Relaxed structures from a DFT study of the etch step (*O)2SiF2 + CH2F2(g) → (*O)SiF3 + *OCH2F (CH2F2 breaking the Si-O back bond) on α-quartz SiO2(0001) with 9.7 geminal silanols per nm²

They can include metastable forms, forms that only their symmetry keeps from distorting, and reference structures, such as a clean host or a free molecule. Many lattices were held, and may come from another functional. Learned potentials proposed many of the starting structures, and made any amorphous part.

A slab (1 C, 4 F, 28 H, 82 O and 35 Si atoms), relaxed in r2SCAN+rVV10 with the first 56 atoms held:
150
Lattice="12.8783 0 0 -6.4392 11.153 0 0 0 27.5" pbc="T T F"
O 4.898 0.035 6
H 0.004 0.703 6.009
O 0.299 1.628 6
H 8.283 2.296 6.009
O 8.578 3.221 6
H 3.683 3.89 6.009
O 3.978 4.815 6
H -0.916 5.483 6.009
O -0.621 6.408 6
H 7.363 7.076 6.009
O 7.658 8.001 6
H 2.764 8.669 6.009
O 3.058 9.595 6
H -1.836 10.263 6.009
H 6.634 0.006 6.192
H 2.035 1.599 6.192
H 10.314 3.192 6.192
H 5.714 4.786 6.192
H 1.115 6.379 6.192
H -3.484 7.972 6.192
H 4.794 9.565 6.192
O 7.541 0.274 6.441
O 2.942 1.867 6.441
O -1.658 3.46 6.441
O 6.621 5.053 6.441
O 2.022 6.647 6.441
O -2.578 8.24 6.441
O 5.701 9.833 6.441
Si 4.106 0.968 7.098
Si -0.493 2.562 7.098
Si 7.786 4.155 7.098
Si 3.187 5.748 7.098
Si -1.413 7.341 7.098
Si 6.866 8.935 7.098
Si 2.267 10.528 7.098
O 9.677 0.513 7.697
O 5.077 2.107 7.697
O 0.478 3.7 7.697
O 8.757 5.293 7.697
O 4.157 6.887 7.697
O -0.442 8.48 7.697
O -5.042 10.073 7.697
O -0.869 1.538 8.291
O 7.41 3.131 8.291
O 2.81 4.724 8.291
O -1.789 6.317 8.291
O 6.49 7.911 8.291
O 1.891 9.504 8.291
O -2.709 11.097 8.291
Si 10.744 0.739 8.89
Si 6.144 2.333 8.89
Si 1.545 3.926 8.89
Si -3.054 5.519 8.89
Si 5.225 7.113 8.89
Si 0.625 8.706 8.89
Si -3.974 10.299 8.89
O 6.638 0.913 9.474
O 2.034 2.517 9.504
O 10.296 4.102 9.494
O 5.699 5.691 9.481
O 1.085 7.288 9.5
O -3.498 8.883 9.489
O 4.797 10.471 9.466
O 10.053 1.568 10.09
O 5.47 3.161 10.102
O 0.852 4.764 10.09
O 9.144 6.365 10.097
O 4.535 7.944 10.09
O -0.059 9.539 10.092
O -4.652 11.134 10.095
Si 1.733 1.473 10.701
Si 10.009 3.062 10.7
Si 5.428 4.661 10.696
Si 0.81 6.252 10.713
Si -3.771 7.859 10.711
Si 4.489 9.445 10.675
Si -0.104 11.036 10.68
O 4.861 0.106 11.3
O 0.264 1.674 11.334
O 3.02 9.687 11.298
O 8.549 3.276 11.355
O 3.967 4.856 11.358
O -0.626 6.468 11.423
O 7.664 8.106 11.399
O 7.433 0.104 11.845
O -1.737 3.278 11.832
O 6.563 4.909 11.819
O 1.96 6.476 11.829
O -2.629 8.103 11.831
O 5.601 9.67 11.824
O 2.848 1.678 11.865
Si 2.334 10.593 12.449
Si 4.174 0.986 12.462
Si -0.441 2.577 12.479
Si 7.862 4.218 12.481
Si 3.263 5.788 12.478
Si -1.357 7.4 12.533
Si 6.895 9.004 12.506
O 9.801 0.568 12.955
O 5.23 2.064 13.019
O 0.641 3.67 12.972
O 8.947 5.294 12.989
O 4.325 6.879 12.991
O -4.984 10.169 13.036
O -0.306 8.507 13.068
O 3.772 0.049 13.73
O 1.954 9.689 13.735
O -0.848 1.696 13.768
O 7.396 3.367 13.773
O 2.818 4.924 13.776
O -1.839 6.589 13.839
O 6.471 8.14 13.796
Si -3.958 10.403 14.24
Si 10.75 0.825 14.258
Si 6.172 2.45 14.283
Si 1.539 4.061 14.257
Si -3.006 5.559 14.31
Si 5.243 7.212 14.291
Si 0.715 8.816 14.286
O -2.1 4.301 14.812
O 6.008 5.949 14.949
F -3.484 9.051 14.883
O 4.948 10.667 14.912
O 6.931 1.234 15.027
O 2.268 2.804 14.998
O 1.41 7.531 14.974
H 10.363 3.469 15.125
H 0.98 6.663 15.14
H 4.51 9.83 15.15
H 6.602 0.316 15.158
H 4.273 3.19 15.207
H -0.353 4.758 15.199
H 5.591 5.099 15.187
H 8.927 1.614 15.295
O 9.888 1.767 15.287
H 1.762 2.033 15.286
O 5.231 3.323 15.307
O 0.609 4.959 15.251
H 7.992 6.188 15.345
H 3.348 7.825 15.306
O 4.299 8.039 15.337
F 1.769 0.096 15.374
O -0.031 9.798 15.366
O 8.946 6.11 15.503
H -0.886 9.566 15.746
F -2.25 10.692 16.822
H 3.783 1.496 16.999
C 4.398 0.734 17.483
H 5.469 0.951 17.464
F 3.989 0.571 18.76

A slab (1 C, 4 F, 28 H, 82 O and 35 Si atoms), relaxed in r2SCAN+rVV10 with the first 56 atoms held:
150
Lattice="12.8783 0 0 -6.4392 11.153 0 0 0 27.5" pbc="T T F"
O 4.898 0.035 6
H 0.004 0.703 6.009
O 0.299 1.628 6
H 8.283 2.296 6.009
O 8.578 3.221 6
H 3.683 3.89 6.009
O 3.978 4.815 6
H -0.916 5.483 6.009
O -0.621 6.408 6
H 7.363 7.076 6.009
O 7.658 8.001 6
H 2.764 8.669 6.009
O 3.058 9.595 6
H -1.836 10.263 6.009
H 6.634 0.006 6.192
H 2.035 1.599 6.192
H 10.314 3.192 6.192
H 5.714 4.786 6.192
H 1.115 6.379 6.192
H -3.484 7.972 6.192
H 4.794 9.565 6.192
O 7.541 0.274 6.441
O 2.942 1.867 6.441
O -1.658 3.46 6.441
O 6.621 5.053 6.441
O 2.022 6.647 6.441
O -2.578 8.24 6.441
O 5.701 9.833 6.441
Si 4.106 0.968 7.098
Si -0.493 2.562 7.098
Si 7.786 4.155 7.098
Si 3.187 5.748 7.098
Si -1.413 7.341 7.098
Si 6.866 8.935 7.098
Si 2.267 10.528 7.098
O 9.677 0.513 7.697
O 5.077 2.107 7.697
O 0.478 3.7 7.697
O 8.757 5.293 7.697
O 4.157 6.887 7.697
O -0.442 8.48 7.697
O -5.042 10.073 7.697
O -0.869 1.538 8.291
O 7.41 3.131 8.291
O 2.81 4.724 8.291
O -1.789 6.317 8.291
O 6.49 7.911 8.291
O 1.891 9.504 8.291
O -2.709 11.097 8.291
Si 10.744 0.739 8.89
Si 6.144 2.333 8.89
Si 1.545 3.926 8.89
Si -3.054 5.519 8.89
Si 5.225 7.113 8.89
Si 0.625 8.706 8.89
Si -3.974 10.299 8.89
O 4.786 10.451 9.4
O 6.626 0.909 9.465
O 2.054 2.527 9.516
O 10.301 4.091 9.47
O 5.676 5.683 9.48
O -3.496 8.885 9.499
O 1.091 7.308 9.563
O 10.028 1.544 10.084
O 5.48 3.162 10.105
O 0.82 4.762 10.065
O 9.148 6.364 10.098
O 4.599 7.956 10.128
O -0.079 9.547 10.08
O -4.638 11.139 10.103
Si 1.738 1.479 10.708
Si 9.971 3.048 10.661
Si 5.427 4.659 10.704
Si 0.778 6.227 10.734
Si -3.767 7.857 10.72
Si 4.561 9.481 10.663
Si -0.097 11.038 10.678
O 0.259 1.692 11.31
O 8.496 3.291 11.264
O 4.892 0.132 11.354
O 3.961 4.816 11.368
O -0.67 6.436 11.418
O 7.658 8.104 11.389
O 3.119 9.7 11.355
O 5.753 9.858 11.694
O 7.478 0.109 11.802
O -1.81 3.225 11.822
O 6.564 4.941 11.825
O -2.628 8.09 11.846
O 2.835 1.67 11.895
O 1.891 6.337 11.908
Si -0.486 2.572 12.448
Si 7.888 4.237 12.43
Si 2.366 10.62 12.45
Si 4.221 1.081 12.465
Si 3.193 5.626 12.533
Si -1.366 7.37 12.55
Si 6.878 9.018 12.476
O 5.232 2.257 12.924
O 0.521 3.74 12.908
O 9.033 5.249 12.932
O 9.789 0.622 12.979
O -0.277 8.453 13.06
O 4.164 6.715 13.164
O -4.898 9.891 13.334
O 6.131 8.217 13.636
O -0.813 1.656 13.742
O 7.472 3.377 13.73
O 1.944 9.742 13.734
O 3.996 0.185 13.82
O 2.796 4.638 13.78
O -1.846 6.568 13.869
Si 6.167 2.579 14.223
F -4.364 7.602 14.201
Si 10.77 0.821 14.265
Si 1.349 4.062 14.253
Si -2.927 5.415 14.276
Si 0.706 8.867 14.281
Si 5.106 7.236 14.366
O -1.917 4.186 14.64
Si -4.387 9.12 14.667
H 4.376 3.777 14.783
O 4.946 10.648 14.9
O 6.788 1.344 15.042
H 6.487 0.413 15.121
C 3.637 0.67 15.053
H 3.571 1.753 15.114
H 1.053 2.014 15.132
H 10.557 3.403 15.074
O 0.576 5.206 15.117
O 6.041 6.129 15.081
H 1.013 6.749 15.148
O 1.419 7.649 15.06
O 1.655 2.766 15.158
O 5.232 3.541 15.178
H -0.384 4.997 15.162
F -2.881 9.208 15.165
H 4.495 9.831 15.187
F 2.327 0.217 15.343
H 9.004 1.704 15.343
O 9.971 1.775 15.332
H 5.726 5.234 15.309
O -0.142 9.852 15.284
H 3.214 7.901 15.362
O 4.177 8.077 15.406
H -1.069 9.596 15.385
H 8.183 5.96 15.527
O 9.059 5.561 15.614
H 4.268 0.251 15.838
F 7.567 9.19 15.926

A slab (1 C, 4 F, 28 H, 82 O and 35 Si atoms), relaxed in r2SCAN+rVV10 with the first 56 atoms held:
150
Lattice="12.8783 0 0 -6.4392 11.153 0 0 0 27.5" pbc="T T F"
O 4.898 0.035 6
H 0.004 0.703 6.009
O 0.299 1.628 6
H 8.283 2.296 6.009
O 8.578 3.221 6
H 3.683 3.89 6.009
O 3.978 4.815 6
H -0.916 5.483 6.009
O -0.621 6.408 6
H 7.363 7.076 6.009
O 7.658 8.001 6
H 2.764 8.669 6.009
O 3.058 9.595 6
H -1.836 10.263 6.009
H 6.634 0.006 6.192
H 2.035 1.599 6.192
H 10.314 3.192 6.192
H 5.714 4.786 6.192
H 1.115 6.379 6.192
H -3.484 7.972 6.192
H 4.794 9.565 6.192
O 7.541 0.274 6.441
O 2.942 1.867 6.441
O -1.658 3.46 6.441
O 6.621 5.053 6.441
O 2.022 6.647 6.441
O -2.578 8.24 6.441
O 5.701 9.833 6.441
Si 4.106 0.968 7.098
Si -0.493 2.562 7.098
Si 7.786 4.155 7.098
Si 3.187 5.748 7.098
Si -1.413 7.341 7.098
Si 6.866 8.935 7.098
Si 2.267 10.528 7.098
O 9.677 0.513 7.697
O 5.077 2.107 7.697
O 0.478 3.7 7.697
O 8.757 5.293 7.697
O 4.157 6.887 7.697
O -0.442 8.48 7.697
O -5.042 10.073 7.697
O -0.869 1.538 8.291
O 7.41 3.131 8.291
O 2.81 4.724 8.291
O -1.789 6.317 8.291
O 6.49 7.911 8.291
O 1.891 9.504 8.291
O -2.709 11.097 8.291
Si 10.744 0.739 8.89
Si 6.144 2.333 8.89
Si 1.545 3.926 8.89
Si -3.054 5.519 8.89
Si 5.225 7.113 8.89
Si 0.625 8.706 8.89
Si -3.974 10.299 8.89
O 6.637 0.911 9.467
O 2.034 2.511 9.488
O 10.295 4.102 9.491
O 5.704 5.691 9.477
O 1.086 7.287 9.5
O -3.499 8.881 9.485
O 4.789 10.473 9.479
O 10.051 1.57 10.088
O 5.473 3.161 10.102
O 0.853 4.759 10.09
O 9.142 6.365 10.095
O 4.544 7.946 10.095
O -0.064 9.539 10.089
O -4.65 11.132 10.098
Si 1.734 1.476 10.693
Si 10.01 3.063 10.7
Si 5.432 4.662 10.693
Si 0.809 6.248 10.709
Si -3.77 7.858 10.707
Si 4.496 9.445 10.69
Si -0.103 11.037 10.676
O 4.867 0.119 11.305
O 0.268 1.683 11.328
O 3.967 4.86 11.344
O 3.032 9.671 11.335
O 8.55 3.275 11.358
O -0.636 6.455 11.404
O 7.669 8.106 11.402
O 7.442 0.104 11.832
O 2.851 1.696 11.849
O -1.734 3.283 11.828
O 6.565 4.909 11.82
O 1.955 6.47 11.83
O -2.625 8.103 11.825
O 5.618 9.678 11.832
Si 4.18 1.018 12.453
Si -0.436 2.584 12.476
Si 7.864 4.218 12.483
Si 3.259 5.777 12.472
Si -1.353 7.392 12.516
Si 6.907 9 12.515
Si 2.328 10.593 12.463
O 9.798 0.565 12.968
O 5.23 2.104 13.002
O 0.636 3.679 12.978
O 8.95 5.295 12.988
O 4.32 6.871 12.988
O -0.286 8.491 13.032
O -4.958 10.145 13.067
O 3.781 0.096 13.732
O -0.851 1.688 13.751
O 7.402 3.373 13.782
O 2.825 4.9 13.762
O -1.83 6.59 13.83
O 6.47 8.132 13.798
O 1.925 9.72 13.765
Si -3.904 10.386 14.243
Si 10.752 0.834 14.26
Si 6.17 2.458 14.28
Si 1.541 4.058 14.266
Si -3.002 5.566 14.306
Si 5.235 7.209 14.288
Si 0.699 8.809 14.278
O -2.098 4.311 14.818
F -3.309 9.044 14.826
O 6.93 1.209 14.97
O 2.237 2.793 15.018
O 5.987 5.953 14.969
O 1.426 7.536 14.958
O 4.936 10.685 14.957
H 10.371 3.48 15.139
H 1.002 6.666 15.138
H 4.51 9.82 15.116
H 6.535 0.341 15.185
H -0.337 4.773 15.217
H 5.574 5.094 15.19
H 8.932 1.623 15.292
O 9.894 1.773 15.301
H 4.294 3.144 15.307
O 5.249 3.331 15.315
O 0.622 4.981 15.25
H 7.993 6.184 15.342
H 3.34 7.848 15.288
O 4.291 8.065 15.314
O -0.142 9.725 15.355
O 8.951 6.14 15.491
H -1.038 9.427 15.55
F -4.59 11.105 15.467
H 1.678 2.243 15.586
F 0 1.946 16.613
H -0.004 0.028 17.204
C -0.416 0.986 17.518
H 11.371 1.018 17.548
F 0.085 1.33 18.73

A slab (1 C, 4 F, 28 H, 82 O and 35 Si atoms), relaxed in r2SCAN+rVV10 with the first 56 atoms held:
150
Lattice="12.8783 0 0 -6.4392 11.153 0 0 0 27.5" pbc="T T F"
O 4.898 0.035 6
H 0.004 0.703 6.009
O 0.299 1.628 6
H 8.283 2.296 6.009
O 8.578 3.221 6
H 3.683 3.89 6.009
O 3.978 4.815 6
H -0.916 5.483 6.009
O -0.621 6.408 6
H 7.363 7.076 6.009
O 7.658 8.001 6
H 2.764 8.669 6.009
O 3.058 9.595 6
H -1.836 10.263 6.009
H 6.634 0.006 6.192
H 2.035 1.599 6.192
H 10.314 3.192 6.192
H 5.714 4.786 6.192
H 1.115 6.379 6.192
H -3.484 7.972 6.192
H 4.794 9.565 6.192
O 7.541 0.274 6.441
O 2.942 1.867 6.441
O -1.658 3.46 6.441
O 6.621 5.053 6.441
O 2.022 6.647 6.441
O -2.578 8.24 6.441
O 5.701 9.833 6.441
Si 4.106 0.968 7.098
Si -0.493 2.562 7.098
Si 7.786 4.155 7.098
Si 3.187 5.748 7.098
Si -1.413 7.341 7.098
Si 6.866 8.935 7.098
Si 2.267 10.528 7.098
O 9.677 0.513 7.697
O 5.077 2.107 7.697
O 0.478 3.7 7.697
O 8.757 5.293 7.697
O 4.157 6.887 7.697
O -0.442 8.48 7.697
O -5.042 10.073 7.697
O -0.869 1.538 8.291
O 7.41 3.131 8.291
O 2.81 4.724 8.291
O -1.789 6.317 8.291
O 6.49 7.911 8.291
O 1.891 9.504 8.291
O -2.709 11.097 8.291
Si 10.744 0.739 8.89
Si 6.144 2.333 8.89
Si 1.545 3.926 8.89
Si -3.054 5.519 8.89
Si 5.225 7.113 8.89
Si 0.625 8.706 8.89
Si -3.974 10.299 8.89
O 6.638 0.911 9.466
O 2.032 2.512 9.494
O 10.3 4.104 9.494
O 5.701 5.69 9.476
O 1.079 7.284 9.495
O -3.499 8.881 9.485
O 4.787 10.47 9.474
O 10.056 1.57 10.089
O 5.471 3.16 10.102
O 0.855 4.761 10.092
O 9.144 6.365 10.095
O 4.539 7.944 10.093
O -0.059 9.539 10.091
O -4.649 11.132 10.098
Si 1.737 1.474 10.698
Si 10.016 3.062 10.701
Si 5.431 4.661 10.693
Si 0.811 6.251 10.709
Si -3.767 7.858 10.707
Si 4.492 9.444 10.686
Si -0.096 11.038 10.677
O 4.874 0.118 11.305
O 0.273 1.676 11.341
O 3.03 9.672 11.333
O 8.553 3.271 11.352
O 3.97 4.86 11.354
O -0.627 6.457 11.421
O 7.671 8.101 11.403
O 7.449 0.111 11.831
O -1.729 3.278 11.832
O 6.57 4.91 11.814
O 1.966 6.486 11.817
O -2.62 8.106 11.822
O 5.617 9.674 11.823
O 2.857 1.691 11.853
Si 4.188 1.014 12.455
Si -0.431 2.583 12.484
Si 7.87 4.219 12.474
Si 3.267 5.796 12.469
Si -1.35 7.402 12.524
Si 6.907 9.004 12.507
Si 2.336 10.6 12.463
O 9.812 0.57 12.96
O 5.237 2.099 13.008
O 0.649 3.676 12.979
O 8.961 5.295 12.968
O 4.336 6.886 12.977
O -0.287 8.503 13.043
O -4.96 10.158 13.039
O 3.784 0.084 13.729
O -0.841 1.702 13.774
O 7.409 3.38 13.776
O 2.819 4.946 13.771
O -1.842 6.611 13.84
O 6.477 8.148 13.803
O 1.93 9.728 13.765
Si -3.949 10.448 14.24
Si 10.755 0.838 14.264
Si 6.179 2.465 14.282
Si 1.552 4.073 14.262
Si -3.012 5.577 14.297
Si 5.245 7.216 14.284
Si 0.704 8.821 14.287
O -2.114 4.326 14.824
F -3.447 9.133 14.947
O 4.944 10.676 14.928
O 6.94 1.222 14.978
O 2.301 2.829 14.998
O 6.01 5.957 14.951
O 1.423 7.542 14.963
H 10.352 3.488 15.129
H 0.995 6.677 15.147
H 4.489 9.841 15.142
H 6.548 0.355 15.204
H -0.346 4.769 15.203
H 5.596 5.1 15.184
H 8.936 1.619 15.314
O 9.894 1.788 15.285
H 4.304 3.165 15.3
O 5.26 3.349 15.307
O 0.616 4.966 15.256
H 7.948 6.134 15.284
H 3.355 7.828 15.321
O 4.305 8.05 15.325
F 1.757 0.144 15.354
H 1.806 2.101 15.393
O -0.118 9.747 15.367
O 8.905 6.16 15.454
H -0.978 9.426 15.66
H 6.735 9.333 16.443
H 7.676 7.851 16.989
C 7.239 8.815 17.266
F -4.638 9.619 17.736
F 6.342 8.624 18.271

A slab (1 C, 4 F, 28 H, 82 O and 35 Si atoms), relaxed in r2SCAN+rVV10 with the first 56 atoms held:
150
Lattice="12.8783 0 0 -6.4392 11.153 0 0 0 27.5" pbc="T T F"
O 4.898 0.035 6
H 0.004 0.703 6.009
O 0.299 1.628 6
H 8.283 2.296 6.009
O 8.578 3.221 6
H 3.683 3.89 6.009
O 3.978 4.815 6
H -0.916 5.483 6.009
O -0.621 6.408 6
H 7.363 7.076 6.009
O 7.658 8.001 6
H 2.764 8.669 6.009
O 3.058 9.595 6
H -1.836 10.263 6.009
H 6.634 0.006 6.192
H 2.035 1.599 6.192
H 10.314 3.192 6.192
H 5.714 4.786 6.192
H 1.115 6.379 6.192
H -3.484 7.972 6.192
H 4.794 9.565 6.192
O 7.541 0.274 6.441
O 2.942 1.867 6.441
O -1.658 3.46 6.441
O 6.621 5.053 6.441
O 2.022 6.647 6.441
O -2.578 8.24 6.441
O 5.701 9.833 6.441
Si 4.106 0.968 7.098
Si -0.493 2.562 7.098
Si 7.786 4.155 7.098
Si 3.187 5.748 7.098
Si -1.413 7.341 7.098
Si 6.866 8.935 7.098
Si 2.267 10.528 7.098
O 9.677 0.513 7.697
O 5.077 2.107 7.697
O 0.478 3.7 7.697
O 8.757 5.293 7.697
O 4.157 6.887 7.697
O -0.442 8.48 7.697
O -5.042 10.073 7.697
O -0.869 1.538 8.291
O 7.41 3.131 8.291
O 2.81 4.724 8.291
O -1.789 6.317 8.291
O 6.49 7.911 8.291
O 1.891 9.504 8.291
O -2.709 11.097 8.291
Si 10.744 0.739 8.89
Si 6.144 2.333 8.89
Si 1.545 3.926 8.89
Si -3.054 5.519 8.89
Si 5.225 7.113 8.89
Si 0.625 8.706 8.89
Si -3.974 10.299 8.89
O 6.638 0.912 9.469
O 2.031 2.511 9.493
O 10.294 4.103 9.496
O 5.704 5.691 9.477
O 1.08 7.283 9.491
O -3.5 8.881 9.487
O 4.795 10.473 9.474
O 10.053 1.571 10.089
O 5.472 3.161 10.102
O 0.853 4.76 10.091
O 9.143 6.366 10.095
O 4.539 7.945 10.092
O -0.06 9.538 10.091
O -4.65 11.132 10.097
Si 1.734 1.474 10.697
Si 10.012 3.062 10.704
Si 5.432 4.662 10.693
Si 0.808 6.251 10.705
Si -3.773 7.859 10.709
Si 4.495 9.445 10.683
Si -0.101 11.037 10.677
O 4.867 0.115 11.3
O 0.269 1.674 11.336
O 3.968 4.864 11.346
O 3.027 9.679 11.313
O 8.554 3.273 11.366
O -0.632 6.459 11.411
O 7.666 8.104 11.403
O 7.439 0.104 11.839
O -1.729 3.279 11.831
O 6.566 4.907 11.818
O 1.96 6.488 11.816
O -2.628 8.101 11.828
O 5.611 9.671 11.83
O 2.854 1.693 11.851
Si 4.177 1.003 12.455
Si -0.433 2.58 12.482
Si 7.861 4.216 12.487
Si 3.264 5.8 12.462
Si -1.355 7.395 12.52
Si 6.901 8.998 12.515
Si 2.334 10.593 12.454
O 9.804 0.567 12.956
O 5.232 2.08 13.015
O 0.648 3.672 12.976
O 8.946 5.293 12.995
O 4.328 6.891 12.972
O -0.295 8.498 13.043
O -4.97 10.149 13.059
O 3.77 0.069 13.72
O 1.944 9.702 13.748
O -0.846 1.697 13.768
O 7.392 3.372 13.784
O 2.819 4.944 13.761
O -1.833 6.592 13.834
O 6.473 8.131 13.802
Si 10.753 0.827 14.257
Si 6.168 2.448 14.288
Si 1.561 4.06 14.253
Si -3.001 5.564 14.308
Si 5.236 7.208 14.284
Si 0.71 8.809 14.275
Si -3.954 10.435 14.258
O -2.098 4.307 14.818
O 5.989 5.939 14.944
O 4.945 10.668 14.917
O 6.942 1.221 15.006
O 2.33 2.816 14.967
O 1.423 7.526 14.953
F -3.427 9.12 14.951
H 10.365 3.47 15.12
H 0.994 6.662 15.135
H 4.504 9.828 15.139
H 6.564 0.335 15.189
H -0.336 4.743 15.199
H 5.566 5.09 15.178
H 8.927 1.614 15.284
O 9.888 1.771 15.284
H 4.276 3.141 15.28
O 5.237 3.308 15.329
O 0.626 4.938 15.264
H 8 6.197 15.342
H 3.337 7.823 15.287
O 4.288 8.036 15.326
F 1.757 0.115 15.384
H 1.865 2.114 15.437
O -0.086 9.748 15.36
O 8.955 6.133 15.5
H -0.999 9.525 15.575
F 4.446 0.32 16.587
H 5.421 1.784 17.544
F 3.431 1.982 17.616
C 4.523 1.174 17.66
H 4.489 0.579 18.575

A slab (1 C, 4 F, 28 H, 82 O and 35 Si atoms), relaxed in r2SCAN+rVV10 with the first 56 atoms held:
150
Lattice="12.8783 0 0 -6.4392 11.153 0 0 0 27.5" pbc="T T F"
O 4.898 0.035 6
H 0.004 0.703 6.009
O 0.299 1.628 6
H 8.283 2.296 6.009
O 8.578 3.221 6
H 3.683 3.89 6.009
O 3.978 4.815 6
H -0.916 5.483 6.009
O -0.621 6.408 6
H 7.363 7.076 6.009
O 7.658 8.001 6
H 2.764 8.669 6.009
O 3.058 9.595 6
H -1.836 10.263 6.009
H 6.634 0.006 6.192
H 2.035 1.599 6.192
H 10.314 3.192 6.192
H 5.714 4.786 6.192
H 1.115 6.379 6.192
H -3.484 7.972 6.192
H 4.794 9.565 6.192
O 7.541 0.274 6.441
O 2.942 1.867 6.441
O -1.658 3.46 6.441
O 6.621 5.053 6.441
O 2.022 6.647 6.441
O -2.578 8.24 6.441
O 5.701 9.833 6.441
Si 4.106 0.968 7.098
Si -0.493 2.562 7.098
Si 7.786 4.155 7.098
Si 3.187 5.748 7.098
Si -1.413 7.341 7.098
Si 6.866 8.935 7.098
Si 2.267 10.528 7.098
O 9.677 0.513 7.697
O 5.077 2.107 7.697
O 0.478 3.7 7.697
O 8.757 5.293 7.697
O 4.157 6.887 7.697
O -0.442 8.48 7.697
O -5.042 10.073 7.697
O -0.869 1.538 8.291
O 7.41 3.131 8.291
O 2.81 4.724 8.291
O -1.789 6.317 8.291
O 6.49 7.911 8.291
O 1.891 9.504 8.291
O -2.709 11.097 8.291
Si 10.744 0.739 8.89
Si 6.144 2.333 8.89
Si 1.545 3.926 8.89
Si -3.054 5.519 8.89
Si 5.225 7.113 8.89
Si 0.625 8.706 8.89
Si -3.974 10.299 8.89
O 6.638 0.911 9.467
O 2.035 2.511 9.489
O 10.294 4.101 9.491
O 5.704 5.691 9.477
O 1.084 7.286 9.499
O -3.5 8.88 9.484
O 4.789 10.473 9.479
O 10.051 1.57 10.088
O 5.473 3.161 10.102
O 0.853 4.759 10.09
O 9.143 6.365 10.095
O 4.544 7.947 10.095
O -0.063 9.539 10.089
O -4.649 11.132 10.098
Si 1.735 1.476 10.694
Si 10.01 3.063 10.7
Si 5.432 4.662 10.693
Si 0.809 6.248 10.709
Si -3.769 7.858 10.707
Si 4.497 9.445 10.691
Si -0.101 11.037 10.675
O 4.868 0.119 11.303
O 0.269 1.682 11.329
O 3.967 4.86 11.344
O 3.034 9.672 11.336
O 8.551 3.275 11.36
O -0.635 6.455 11.406
O 7.671 8.104 11.405
O 7.443 0.105 11.832
O 2.853 1.695 11.85
O -1.733 3.283 11.827
O 6.566 4.91 11.818
O 1.956 6.472 11.827
O -2.622 8.105 11.822
O 5.621 9.678 11.831
Si 4.182 1.018 12.452
Si -0.435 2.585 12.476
Si 7.864 4.22 12.483
Si 3.26 5.78 12.47
Si -1.352 7.393 12.516
Si 6.908 9 12.516
Si 2.329 10.594 12.464
O 9.798 0.567 12.969
O 5.232 2.103 13.001
O 0.638 3.68 12.976
O 8.95 5.296 12.989
O 4.322 6.873 12.985
O -0.283 8.492 13.032
O -4.956 10.144 13.068
O 3.786 0.092 13.73
O -0.851 1.691 13.751
O 7.401 3.376 13.783
O 2.825 4.905 13.761
O -1.832 6.595 13.83
O 6.468 8.135 13.8
O 1.926 9.722 13.766
Si -3.902 10.388 14.242
Si 10.75 0.841 14.261
Si 6.168 2.461 14.28
Si 1.541 4.062 14.265
Si -3.003 5.57 14.306
Si 5.233 7.211 14.288
Si 0.7 8.81 14.28
O -2.098 4.318 14.821
F -3.312 9.048 14.835
O 6.929 1.214 14.974
O 2.239 2.798 15.017
O 5.983 5.955 14.971
O 1.426 7.538 14.961
O 4.929 10.692 14.965
H 10.371 3.484 15.137
H 1.002 6.667 15.139
H 4.502 9.827 15.115
H 6.536 0.345 15.188
H -0.341 4.775 15.214
O 0.619 4.984 15.247
H 5.569 5.096 15.189
H 8.93 1.633 15.293
O 9.892 1.785 15.297
H 4.289 3.146 15.306
O 5.244 3.335 15.311
H 7.991 6.189 15.343
H 3.335 7.848 15.286
O 4.286 8.067 15.311
O -0.141 9.727 15.355
O 8.949 6.147 15.49
F -4.588 11.116 15.462
H 1.682 2.244 15.583
H -1.035 9.428 15.555
F 0.008 1.944 16.596
H 12.871 0.009 17.129
C -0.358 0.969 17.507
H 11.439 1.034 17.637
F 0.262 1.258 18.677
